Relaxed crystal structures

CeCoIn5 (P4/mmm), relaxed in PBE:
{"group": "P4/mmm", "cell": {"a": 4.643, "c": 7.564}, "sites": [["Ce", "1a", 0, 0, 0], ["Co", "1b", 0, 0, 0.5], ["In", "1c", 0.5, 0.5, 0], ["In", "4i", 0, 0.5, 0.3084]]}
